Relaxed structures: amorphous SiO2/HfO2 with an oxide layer of 50% Ti and 50% Y

Each slab has the added oxide between SiO2 below and HfO2 above. Learned potentials melted, quenched and relaxed it. DFT then relaxed only its middle, for up to 12 steps.

A slab (Hf24O110Si24Ti4Y4), relaxed in r2SCAN:
166
Lattice="10.5 0 0 0 10.5 0 0 0 29" pbc="T T F"
O 8.393 4.509 5.17
O 8.244 7.063 5.16
O 7.973 9.884 5.244
O 0.347 5.81 5.381
O 7.394 2.097 5.512
O 5.726 4.216 5.645
O 3.001 4.612 5.674
Si 9.213 5.822 5.696
O 9.852 1.128 5.848
Si 7.237 3.66 5.949
Si 8.248 0.815 6.021
Si 8.273 8.459 6.001
O 0.649 3.451 6.091
Si 1.443 4.853 6.184
O 4.195 2.248 6.281
Si 4.308 3.884 6.368
O 9.821 8.393 6.438
Si 0.405 1.994 6.728
O 1.873 1.411 6.979
O 1.326 9.439 7.248
O 9.158 5.789 7.323
Si 3.43 1.327 7.369
O 7.431 8.527 7.417
O 3.8 10.243 7.473
O 7.784 0.582 7.574
O 7.485 3.846 7.561
O 1.698 5.361 7.715
Si 0.031 8.687 7.841
O 4.382 4.26 7.972
O 3.086 7.684 8.035
O 10.147 2.132 8.124
Si 2.68 9.255 8.096
Si 8.338 4.94 8.419
Si 7.905 9.722 8.455
Si 1.965 6.646 8.654
O 0.535 7.417 8.711
O 3.798 1.893 8.841
O 9.495 9.501 8.785
Si 4.545 3.286 9.272
O 9.391 4.232 9.414
O 7.345 5.769 9.357
Si 9.68 2.664 9.569
O 6.07 2.842 9.592
O 2.595 9.571 9.645
O 7.426 9.256 9.951
O 8.402 1.873 10.202
O 1.927 6.398 10.293
O 4.129 4.228 10.534
O 0.453 2.651 10.562
Si 6.919 2.195 10.843
O 9.719 7.777 10.99
Y 6.276 5.32 11.099
Si 8.253 8.553 11.226
Si 2.653 9.788 11.242
Si 0.762 7.309 11.329
O 2.061 0.759 11.37
O 6.188 0.903 11.455
Si 0.949 1.795 11.829
O 1.668 8.591 11.752
O 4.151 9.864 11.836
O 6.903 3.376 11.932
O 7.176 7.464 11.865
Y 2.465 4.734 11.992
O 8.472 9.7 12.32
O 10.276 0.994 12.508
O 0.792 6.177 12.475
Si 5.132 0.448 12.633
O 1.773 2.828 12.767
O 4.376 1.827 13.194
O 6.618 5.481 13.27
Si 9.351 0.02 13.411
O 3.818 5.133 13.518
Si 7.224 6.964 13.528
O 8.746 7.022 13.932
O 5.821 10.322 13.914
O 2.442 10.14 13.957
Y 5.794 3.593 14.074
O 10.251 9.422 14.254
O 8.51 0.971 14.374
Hf 2.595 1.552 14.387
O 6.249 7.715 14.529
Y 0.15 6.553 14.657
O 2.379 7.39 14.681
O 0.825 2.068 15.053
Si 2.564 8.958 15.06
O 1.739 4.832 15.301
Ti 3.295 5.663 15.319
O 7.282 3.242 15.559
O 9.675 4.907 15.588
Hf 6.101 9.352 15.682
O 4.678 4.474 15.8
O 4.021 9.114 15.752
O 8.139 9.453 16.044
O 3.435 1.727 16.126
Ti 9.931 9.333 16.077
Hf 8.073 1.404 16.299
Hf 0.432 3.463 16.305
O 1.664 9.368 16.348
O 6.286 0.69 16.699
O 10.247 7.62 16.732
O 10.062 0.516 16.835
Hf 8.069 4.831 16.826
O 6.585 6.19 17.233
O 9.163 2.966 17.313
O 3.357 6.058 17.344
O 5.5 8.874 17.689
Hf 3.35 9.63 17.702
O 1.617 3.245 17.806
Hf 5.112 4.752 17.782
Ti 3.055 2.115 17.917
O 6.908 3.853 18.193
O 1.893 0.58 18.366
O 9.15 5.485 18.381
O 8.17 0.821 18.49
Ti 0.083 0.568 18.647
O 4.314 0.64 18.557
O 4.152 3.296 18.608
Hf 9.853 7.254 18.745
O 8.162 8.225 18.656
Hf 6.228 0.162 18.996
Hf 6.449 7.42 19.028
O 2.778 8.375 19.018
Hf 8.126 2.701 19.341
Hf 2.959 6.538 19.346
O 10.463 9.37 19.4
O 4.907 5.914 19.491
O 10.296 1.93 19.734
O 1.033 6.197 19.726
O 6.326 1.998 19.766
O 5.761 8.942 20.15
O 7.029 6.474 20.766
O 9.413 7.339 20.906
O 8.781 3.357 21.146
O 3.669 3.769 21.321
O 6.3 0.388 21.43
O 6.197 3.834 21.44
O 3.736 7.239 21.445
Hf 10.094 9.299 21.395
O 3.686 0.39 21.481
O 9.007 0.492 21.459
Hf 0.245 5.858 21.647
O 0.915 3.862 21.664
Hf 5.176 2.116 21.817
Hf 5.282 5.649 21.847
Hf 10.344 2.06 21.924
O 0.987 0.203 21.988
O 1.008 7.806 22.194
Hf 5.083 9.328 22.16
Hf 7.858 7.07 22.518
O 5.882 7.597 22.648
Hf 7.769 3.762 22.842
O 9.161 5.495 22.854
Hf 7.637 0.449 22.995
Hf 2.463 3.865 22.966
O 8.597 8.97 22.957
Hf 2.562 0.585 23.128
Hf 2.703 7.211 23.103
O 6.53 2.201 23.325
O 6.731 5.436 23.344
O 3.809 2.186 23.357
O 3.888 5.477 23.366
O 1.433 5.62 23.408
O 9.005 2.119 23.476
O 1.332 2.195 23.529
O 3.264 9.166 23.552
O 6.02 10.006 23.735

A slab (Hf24O110Si24Ti4Y4), relaxed in r2SCAN:
166
Lattice="10.5 0 0 0 10.5 0 0 0 29" pbc="T T F"
O 4.413 2.258 5.162
O 3.94 5.146 5.212
O 2.058 3.404 5.351
O 4.41 7.723 5.466
O 2.868 0.084 5.622
O 1.858 6.798 5.621
O 5.436 10.142 5.553
Si 3.628 3.621 5.696
O 9.622 7.086 5.67
O 7.02 7.79 5.827
Si 4.308 0.776 5.91
O 0.536 1.276 5.859
Si 3.434 6.524 5.948
O 0.703 9.109 6.04
Si 5.616 8.594 6.117
O 10.113 3.799 6.191
Si 0.883 2.815 6.28
O 7.891 5.193 6.3
Si 0.564 7.515 6.298
Si 8.194 6.815 6.421
Si 1.424 10.497 6.359
O 8.135 2.381 7.012
Si 8.693 3.921 6.965
O 3.928 3.719 7.285
O 4.317 1.161 7.502
O 3.536 6.479 7.558
O 5.439 8.671 7.734
O 1.507 2.741 7.796
O 0.491 7.145 7.894
O 1.609 0.13 7.981
O 6.822 0.281 8.03
O 8.406 7.182 8.002
Si 4.563 2.6 8.239
Si 7.302 1.797 8.296
O 6.127 2.892 8.337
O 8.848 4.271 8.525
Si 1.221 1.483 8.783
Si 9.74 7.282 8.94
Si 6.03 9.64 8.884
Si 3.153 6.913 9.136
O 2.782 8.51 9.445
O 10.321 1.676 9.466
O 6.802 5.665 9.513
O 4.74 10.25 9.638
O 3.943 2.794 9.711
O 10.03 8.647 9.735
O 7.888 1.848 9.802
Si 8.284 5.101 9.776
O 2.042 5.912 9.882
O 6.966 8.87 9.936
O 2.237 0.827 10.043
O 9.464 6.181 10.049
O 4.491 6.666 10.001
Si 3.198 9.976 10.101
Si 9.215 1.489 10.637
Si 5.717 5.914 10.689
O 9.076 0.008 11.203
O 8.18 4.337 11.17
Si 9.932 9.127 11.295
O 5.343 4.53 11.421
Si 1.714 5.368 11.395
Ti 4.295 3.105 11.521
Ti 7.145 8.442 11.682
O 5.228 1.488 11.758
O 2.572 4.031 11.847
O 0.25 4.74 11.778
O 3.561 9.866 11.751
O 9.595 2.397 11.906
O 6.335 6.849 11.864
O 0.822 9.292 12.005
O 8.869 8.18 12.105
Si 9.368 3.979 12.197
O 2.039 6.616 12.393
Si 4.897 0.103 12.463
O 6.216 9.688 12.616
O 4.109 2.967 13.474
Y 2.086 9.915 13.548
O 1.605 1.451 13.72
O 8.867 4.254 13.687
Hf 2.182 3.239 13.911
O 4.329 0.181 14.008
O 0.018 6.439 13.989
Si 1.607 6.681 13.984
O 4.531 7.818 14.22
O 2.573 5.484 14.633
O 1.827 8.077 14.8
Hf 9.702 5.164 15.235
O 0.613 3.833 15.287
Ti 4.999 9.152 15.27
Y 4.899 2.093 15.376
Y 5.041 6.034 15.434
O 5.928 3.982 15.686
O 3.004 3.069 15.849
O 6.264 0.257 15.915
O 6.249 7.966 16.061
O 3.565 9.251 16.339
Hf 1.964 4.628 16.644
O 0.737 6.297 16.55
O 8.55 4.821 16.853
Hf 2.091 7.93 16.993
O 3.426 6.014 17.114
O 6.037 5.933 17.493
Ti 6.811 0.497 17.61
Hf 6.716 3.92 17.585
O 5.375 1.981 17.675
O 7.916 2.04 17.787
O 0.771 8.924 17.905
Hf 6.881 7.892 17.966
O 8.067 9.673 18.071
O 0.904 4.492 18.299
O 8.636 7.16 18.407
O 5.622 9.654 18.482
Hf 9.46 5.277 18.789
O 3.302 7.946 18.849
Hf 4.427 5.986 18.947
O 5.185 4.113 19.086
O 7.808 4.247 19.295
O 2.811 2.836 19.383
Y 9.793 8.893 19.366
Hf 4.655 2.154 19.569
O 5.806 7.325 19.636
Hf 8.546 2.217 19.762
Hf 4.438 9.102 19.927
O 10.048 3.538 20.049
O 3.591 0.424 20.077
O 9.77 0.688 20.149
O 6.589 1.344 20.14
Hf 1.512 3.994 20.156
O 2.951 5.554 20.233
O 10.229 6.35 20.241
O 1.303 2.384 21.834
O 4.804 2.381 21.832
O 8.305 2.381 21.832
O 1.303 7.634 21.842
O 4.802 7.632 21.837
O 8.308 7.631 21.84
O 1.305 5.108 22.034
O 4.804 5.108 22.033
O 8.307 5.106 22.032
O 1.306 10.357 22.032
O 4.806 10.356 22.029
O 8.309 10.355 22.032
Hf 3.056 0.971 22.317
Hf 6.558 0.969 22.317
Hf 10.057 0.971 22.319
Hf 3.055 6.223 22.325
Hf 6.556 6.22 22.323
Hf 10.056 6.222 22.326
Hf 1.304 3.635 23.42
Hf 4.805 3.632 23.418
Hf 8.306 3.632 23.418
Hf 1.306 8.887 23.424
Hf 4.806 8.885 23.421
Hf 8.308 8.884 23.423
O 3.057 2.34 23.788
O 6.555 2.34 23.786
O 10.053 2.339 23.791
O 3.054 4.78 23.848
O 6.555 4.78 23.846
O 10.055 4.78 23.848
O 3.061 7.591 23.797
O 6.553 7.592 23.792
O 10.053 7.589 23.8
O 3.055 10.033 23.845
O 6.557 10.033 23.844
O 10.058 10.031 23.848

A slab (Hf24O110Si24Ti4Y4), relaxed in r2SCAN:
166
Lattice="10.5 0 0 0 10.5 0 0 0 29" pbc="T T F"
O 0.461 9.756 5.137
O 0.655 1.933 5.242
O 9.621 7.134 5.332
O 3.019 0.403 5.57
O 9.746 4.379 5.636
Si 1.363 0.512 5.746
Si 9.87 8.713 5.831
O 8.379 9.39 5.821
Si 10.28 2.947 6.227
O 5.738 10.232 6.25
Si 9.252 5.818 6.28
Si 4.124 10.233 6.627
O 7.651 5.815 6.686
O 3.642 8.702 6.688
O 8.962 2.128 6.765
O 4.944 6.432 6.764
Si 7.14 9.61 6.878
O 2.16 6.698 7.227
O 0.056 8.493 7.283
O 1.25 0.537 7.363
Si 3.674 7.267 7.399
O 0.745 3.134 7.543
Si 6.43 6.566 7.478
O 6.796 8.162 7.541
O 10.139 5.967 7.636
Si 0.728 7.141 7.879
O 7.773 0.113 7.991
O 4.055 0.388 8.121
Si 8.644 1.46 8.217
Si 0.999 1.764 8.399
O 7.747 2.613 8.979
O 6.143 5.999 9
O 3.961 7.389 8.994
O 10.027 1.359 9.084
O 2.269 1.811 9.397
O 0.821 7.433 9.453
Si 3.532 0.755 9.614
Si 5.163 6.872 9.955
O 4.79 1.419 10.395
Si 7.499 3.087 10.501
O 5.949 8.145 10.463
O 3.072 9.991 10.521
O 6.099 3.822 10.791
O 2.128 5.789 10.975
Si 1.007 6.96 10.97
O 8.806 3.869 11.08
O 0.681 0.098 11.248
O 4.793 5.994 11.238
O 7.355 1.634 11.282
O 8.261 9.03 11.314
O 10.153 6.19 11.552
Si 5.758 1.167 11.685
Si 6.742 8.754 11.711
Si 1.951 9.791 11.711
Y 9.229 0.282 11.877
Si 5.136 4.56 11.906
O 1.535 8.202 11.86
Si 9.866 4.658 12.034
O 5.894 10.114 12.016
O 0.799 3.858 12.085
O 3.6 3.972 12.184
Si 2.186 4.755 12.216
O 5.367 1.992 12.957
O 6.582 7.957 13.134
O 2.55 10.302 13.154
O 5.955 4.714 13.272
O 9.198 4.68 13.538
O 1.947 5.601 13.582
O 7.882 0.049 13.826
O 10.315 0.64 13.8
O 4.637 9.651 14.521
Si 3.283 0.118 14.556
Y 7.013 6.204 14.566
Ti 6.755 9.345 14.647
O 7.955 2.658 14.78
O 3.446 1.692 14.947
Y 5.695 2.792 14.883
Si 9.138 3.785 14.938
Ti 9.131 0.96 14.957
O 8.335 8.14 15.044
Si 1.829 6.24 15.068
O 10.357 2.779 15.244
O 0.487 7.15 15.313
O 3.116 7.193 15.314
O 5.901 7.805 15.724
O 5.861 4.852 15.797
O 6.436 0.137 15.941
O 2.643 9.931 15.941
O 8.879 4.922 16.045
Ti 4.217 8.424 15.958
O 1.998 4.981 16.065
Y 1.838 2.728 16.152
Ti 9.708 8.155 16.209
O 9.331 10.152 16.293
O 5.915 2.606 17.283
O 3.54 3.546 17.626
O 8.739 7.258 17.556
O 0.965 1.265 17.734
Hf 5.476 4.6 17.686
Hf 6.085 0.6 17.831
O 0.585 3.826 17.844
O 4.252 8.859 17.803
O 0.446 9.083 17.822
O 4.029 0.919 17.998
O 4.051 6.109 18.003
O 0.662 6.363 18.04
O 7.97 1.503 18.135
Hf 9.433 5.132 18.081
Hf 2.361 10.271 18.076
Hf 2.251 5.077 18.281
O 7.419 4.767 18.369
Hf 9.249 10.384 18.415
O 7.313 9.499 18.508
Hf 3.979 2.426 19.437
Hf 4.029 7.572 19.402
Hf 7.788 7.716 19.402
Hf 0.615 2.488 19.455
Hf 7.397 2.939 19.494
Hf 0.592 7.787 19.463
O 2.365 8.881 19.543
O 9.33 3.632 19.566
O 5.487 3.819 19.661
O 2.299 3.688 19.795
O 5.93 6.968 19.801
O 9.4 8.918 19.839
O 2.329 1.092 19.9
O 5.879 1.279 19.867
O 2.377 6.407 19.928
O 9.346 6.361 19.893
O 9.711 1.046 19.954
O 0.633 2.344 21.574
O 4.13 2.346 21.571
O 7.632 2.347 21.571
O 0.636 7.597 21.567
O 4.133 7.596 21.569
O 7.636 7.597 21.568
O 0.63 5.069 21.768
O 4.133 5.069 21.767
O 7.631 5.069 21.766
O 0.632 10.318 21.767
O 4.132 10.319 21.764
O 7.635 10.321 21.765
Hf 2.382 0.933 22.055
Hf 5.883 0.933 22.053
Hf 9.384 0.934 22.056
Hf 2.382 6.183 22.051
Hf 5.882 6.184 22.052
Hf 9.38 6.183 22.054
Hf 0.631 3.597 23.157
Hf 4.132 3.596 23.156
Hf 7.63 3.596 23.156
Hf 0.633 8.844 23.155
Hf 4.132 8.847 23.153
Hf 7.633 8.847 23.153
O 2.382 2.301 23.528
O 5.882 2.3 23.526
O 9.384 2.302 23.528
O 2.382 7.551 23.522
O 5.885 7.553 23.523
O 9.383 7.552 23.524
O 2.382 4.742 23.579
O 5.882 4.743 23.58
O 9.379 4.742 23.582
O 2.383 9.992 23.581
O 5.882 9.993 23.578
O 9.382 9.993 23.583

A slab (Hf24O110Si24Ti4Y4), relaxed in r2SCAN:
166
Lattice="10.5 0 0 0 10.5 0 0 0 29" pbc="T T F"
O 3.448 8.718 5.119
O 6.03 9.548 5.249
O 0.634 7.739 5.274
O 8.596 8.468 5.608
O 4.009 0.845 5.716
Si 2.166 7.961 5.845
Si 4.506 9.771 5.831
O 7.993 0.663 5.881
O 9.42 3.087 5.999
Si 7.485 9.611 6.022
O 9.349 5.873 6.091
O 2.666 6.396 6.071
O 3.148 3.468 6.183
Si 9.773 7.464 6.164
O 10.472 0.589 6.265
Si 9.185 1.55 6.559
Si 3.411 1.947 6.778
Si 9.834 4.478 6.804
Si 2.521 4.906 6.779
O 0.948 4.583 6.953
O 1.863 9.152 6.96
Si 1.078 0.036 7.321
O 2.069 1.305 7.436
O 4.611 9.432 7.428
O 7.209 9.273 7.585
O 10.144 7.732 7.74
O 4.399 2.02 8.076
O 3.348 5.159 8.137
O 8.902 1.745 8.159
O 9.188 4.302 8.293
Si 5.838 8.989 8.383
O 0.243 10.16 8.661
O 5.655 7.423 8.771
Si 10.118 8.697 9.051
Si 9.241 2.957 9.207
Si 4.296 2.292 9.675
Si 3.267 5.026 9.763
O 8.695 8.786 9.821
O 6.151 9.707 9.803
O 6.981 5.2 9.921
O 3.193 3.422 10.009
Si 5.971 6.462 10.042
O 0.103 2.946 10.113
O 0.694 8.049 10.05
O 5.681 2.889 10.172
O 8.15 2.913 10.371
O 4.575 5.756 10.4
O 3.995 0.953 10.511
O 2.071 5.701 10.6
Si 6.863 3.79 10.726
Si 7.31 8.937 10.669
O 6.69 7.481 11.093
O 2.841 9.248 11.137
Si 1.407 8.554 11.38
Si 0.076 3.208 11.737
Si 3.525 0.091 11.777
O 7.54 9.773 11.999
O 0.438 9.642 12.18
O 1.49 3.775 12.313
O 6.688 3.975 12.322
O 10.297 1.72 12.434
O 9.552 4.252 12.398
O 2.334 0.927 12.538
Ti 1.974 5.532 12.464
O 1.431 7.402 12.479
Si 0.815 0.555 12.886
O 4.583 10.234 12.932
O 3.673 5.359 13.117
Si 7.807 9.422 13.541
O 8.812 8.189 13.799
Si 7.108 4.14 13.864
O 8.371 0.282 14.158
O 7.907 5.514 14.236
O 0.919 5.867 14.219
Si 4.087 4.452 14.397
Hf 9.924 4.599 14.428
O 3.126 8.397 14.426
O 6.488 8.956 14.421
O 0.651 0.304 14.496
O 8.147 3.027 14.477
O 3.356 3.055 14.453
Y 0.445 8.19 14.458
O 5.699 4.236 14.688
Ti 4.61 9.54 14.678
Ti 9.363 1.585 14.889
O 0.311 2.869 14.94
Y 7.528 7.234 15.576
Y 2.257 1.879 15.684
O 3.708 5.359 15.713
O 4.208 0.44 15.778
Ti 3.167 7.233 15.905
O 4.819 8.125 16.156
O 9.54 4.991 16.338
O 9.414 7.884 16.299
O 1.583 7.954 16.403
O 9.303 1.13 16.583
O 3.54 2.611 17.49
Y 4.877 4.557 17.635
O 6.471 6.521 17.676
O 1.028 2.711 17.792
O 3.703 6.579 17.842
O 6.132 2.623 17.855
O 6.165 9.856 17.915
Hf 4.767 0.996 17.979
Hf 10.357 4.542 18.038
O 1.142 6.136 17.989
Hf 10.427 7.856 17.982
O 3.549 9.744 17.973
O 0.607 9.885 18.135
Hf 4.856 8.196 18.27
Hf 10.16 1.232 18.372
O 9.075 3.133 18.712
O 9.283 6.014 18.885
O 8.628 8.385 18.988
Hf 2.398 2.83 19.415
O 3.578 4.508 19.421
Hf 7.489 6.449 19.416
O 8.587 0.868 19.509
Hf 7.307 2.683 19.454
Hf 2.433 6.277 19.505
Hf 2.221 9.784 19.493
Hf 7.376 9.808 19.509
O 3.472 1.099 19.582
O 6.537 4.603 19.788
O 3.488 8.079 19.828
O 6.083 1.036 19.942
O 1.033 4.454 19.941
O 0.975 7.999 19.906
O 6.187 8.048 19.944
O 0.981 1.142 19.981
O 2.133 2.809 21.603
O 7.383 2.799 21.604
O 2.135 6.297 21.598
O 7.385 6.301 21.601
O 2.135 9.8 21.602
O 7.386 9.795 21.603
O 4.858 2.798 21.796
O 10.106 2.803 21.794
O 4.86 6.298 21.794
O 10.109 6.301 21.791
O 4.859 9.797 21.794
O 10.111 9.803 21.796
Hf 5.974 1.048 22.087
Hf 0.723 1.054 22.086
Hf 5.974 4.55 22.086
Hf 0.726 4.552 22.084
Hf 0.726 8.049 22.081
Hf 5.978 8.048 22.087
Hf 3.389 2.8 23.185
Hf 8.64 2.8 23.187
Hf 3.39 6.297 23.182
Hf 8.643 6.299 23.184
Hf 3.391 9.797 23.184
Hf 8.641 9.798 23.185
O 4.537 1.046 23.609
O 7.346 1.049 23.557
O 2.097 1.055 23.556
O 9.787 1.051 23.612
O 4.54 4.548 23.61
O 2.098 4.556 23.559
O 7.349 4.552 23.557
O 9.79 4.55 23.609
O 2.099 8.049 23.553
O 4.539 8.047 23.61
O 7.35 8.05 23.56
O 9.791 8.048 23.606

A slab (Hf24O110Si24Ti4Y4), relaxed in r2SCAN:
166
Lattice="10.5 0 0 0 10.5 0 0 0 29" pbc="T T F"
O 6.463 9.793 5.233
O 0.962 0.732 5.286
O 8.982 10.395 5.293
O 3.79 0.089 5.514
O 9.45 2.54 5.534
O 8.366 7.775 5.471
O 7.145 3.904 5.614
O 9.337 5.275 5.843
Si 7.912 9.303 5.812
Si 9.97 1.032 5.894
O 4.889 5.607 5.917
O 4.597 8.189 5.961
Si 5.062 9.721 6.071
Si 2.286 0.317 6.15
O 4.737 3.018 6.157
Si 8.681 3.822 6.181
Si 5.747 4.28 6.348
Si 9.066 6.73 6.525
Si 4.341 6.861 6.822
O 0.046 7.358 6.856
O 1.889 9.407 6.862
O 2.49 1.681 7.024
O 2.732 6.909 7.167
Si 3.699 2.698 7.346
Si 1.471 7.931 7.419
O 7.829 9.237 7.445
O 9.979 0.842 7.51
O 5.452 10.163 7.61
O 8.748 3.639 7.801
O 8.011 6.479 7.785
O 3.157 4.156 7.887
O 6.177 4.528 7.899
O 5.326 6.929 8.131
O 0.675 4.201 8.525
Si 6.609 5.971 8.506
Si 6.807 9.943 8.5
O 4.516 2.015 8.565
Si 9.497 0.751 9.052
Si 9.74 3.655 9.094
O 1.344 8.136 9.067
O 7.87 0.494 9.15
Si 2.152 4.063 9.188
O 3.499 0.032 9.745
O 9.814 2.168 9.711
O 2.276 2.521 9.757
O 6.018 9.335 9.845
O 10.419 10.191 9.847
Si 3.669 1.69 9.906
O 6.798 5.989 10.068
O 2.441 5.141 10.316
O 9.179 4.472 10.373
Si 0.725 8.902 10.372
Si 4.476 9.479 10.456
O 4.136 7.878 10.572
Ti 5.877 7.167 11.049
O 10.224 7.951 11.186
O 4.372 2.076 11.258
O 1.91 9.11 11.559
O 7.203 7.956 11.801
Si 8.775 4.565 11.943
Y 2.687 6.427 11.923
O 4.41 9.866 12.059
O 7.183 4.245 12.18
O 5.067 5.958 12.23
O 9.008 6.101 12.386
Ti 8.932 8.005 12.514
Si 2.968 9.442 12.812
O 8.874 9.83 12.751
O 9.711 3.962 13.125
Si 6.119 5.015 13.129
O 6.66 0.907 13.244
Y 4.683 1.547 13.242
O 1.256 6.013 13.464
O 3.196 8.029 13.582
Si 7.687 10.325 13.739
O 2.764 0.196 13.77
O 5.131 3.883 13.773
Ti 10.154 5.582 14.056
O 6.865 8.905 14.132
O 6.821 5.981 14.182
O 9.099 7.43 14.41
O 8.439 0.304 15.112
O 3.783 2.396 15.212
Ti 7.303 7.522 15.187
Si 4.474 3.858 15.324
O 3.797 5.319 15.634
Hf 3.212 7.534 15.672
O 10.303 5.335 15.853
Y 2.488 0.634 16.014
O 4.32 9.061 16.142
O 1.621 8.465 16.157
O 1.007 2.137 16.32
O 5.721 3.772 16.381
O 5.972 6.893 16.409
Si 7.791 0.06 16.555
O 7.292 8.993 16.653
O 6.541 0.978 16.941
O 9.013 0.259 17.679
Hf 5.134 5.364 17.681
O 3.789 7.063 17.711
O 3.926 0.685 17.809
Hf 10.207 5.352 17.81
O 9.054 7.117 17.798
Hf 5.466 8.512 17.787
O 1.281 0.165 17.897
O 9.127 3.513 17.851
O 3.828 3.666 17.909
Y 0.263 8.716 17.942
Hf 0.254 2.067 18.048
Hf 5.335 2.184 18.079
O 1.049 3.994 18.539
O 1.137 6.664 18.497
O 6.284 4.11 18.808
O 6.19 6.789 18.85
O 6.85 9.198 19.197
Hf 2.737 0.183 19.404
O 6.83 1.751 19.454
Hf 8.024 3.511 19.498
Hf 2.744 3.579 19.537
Hf 2.782 7.284 19.495
Hf 8.002 7.337 19.463
Hf 8.09 0.195 19.559
O 1.611 1.863 19.657
O 1.648 8.943 19.67
O 4.178 8.896 19.677
O 8.995 5.419 19.829
O 3.751 5.435 19.916
O 9.314 8.945 19.934
O 9.365 1.882 19.956
O 4.159 2.008 19.965
O 2.909 0.182 21.609
O 8.162 0.188 21.595
O 2.91 3.671 21.616
O 8.162 3.683 21.595
O 2.912 7.169 21.609
O 8.164 7.181 21.593
O 0.187 0.184 21.805
O 5.432 0.183 21.793
O 0.187 3.682 21.808
O 5.434 3.681 21.799
O 0.19 7.184 21.8
O 5.436 7.18 21.789
Hf 4.315 1.931 22.095
Hf 9.571 1.934 22.087
Hf 4.317 5.43 22.094
Hf 9.573 5.434 22.083
Hf 4.319 8.93 22.086
Hf 9.574 8.933 22.084
Hf 1.654 0.179 23.196
Hf 6.903 0.184 23.178
Hf 1.652 3.679 23.2
Hf 6.906 3.684 23.18
Hf 1.654 7.179 23.194
Hf 6.905 7.183 23.175
O 8.194 5.437 23.547
O 8.193 8.934 23.545
O 0.502 1.931 23.624
O 2.946 1.924 23.573
O 5.754 1.933 23.614
O 8.193 1.937 23.552
O 0.502 5.434 23.62
O 2.945 5.428 23.568
O 5.755 5.437 23.614
O 0.503 8.931 23.621
O 2.946 8.925 23.557
O 5.754 8.933 23.608
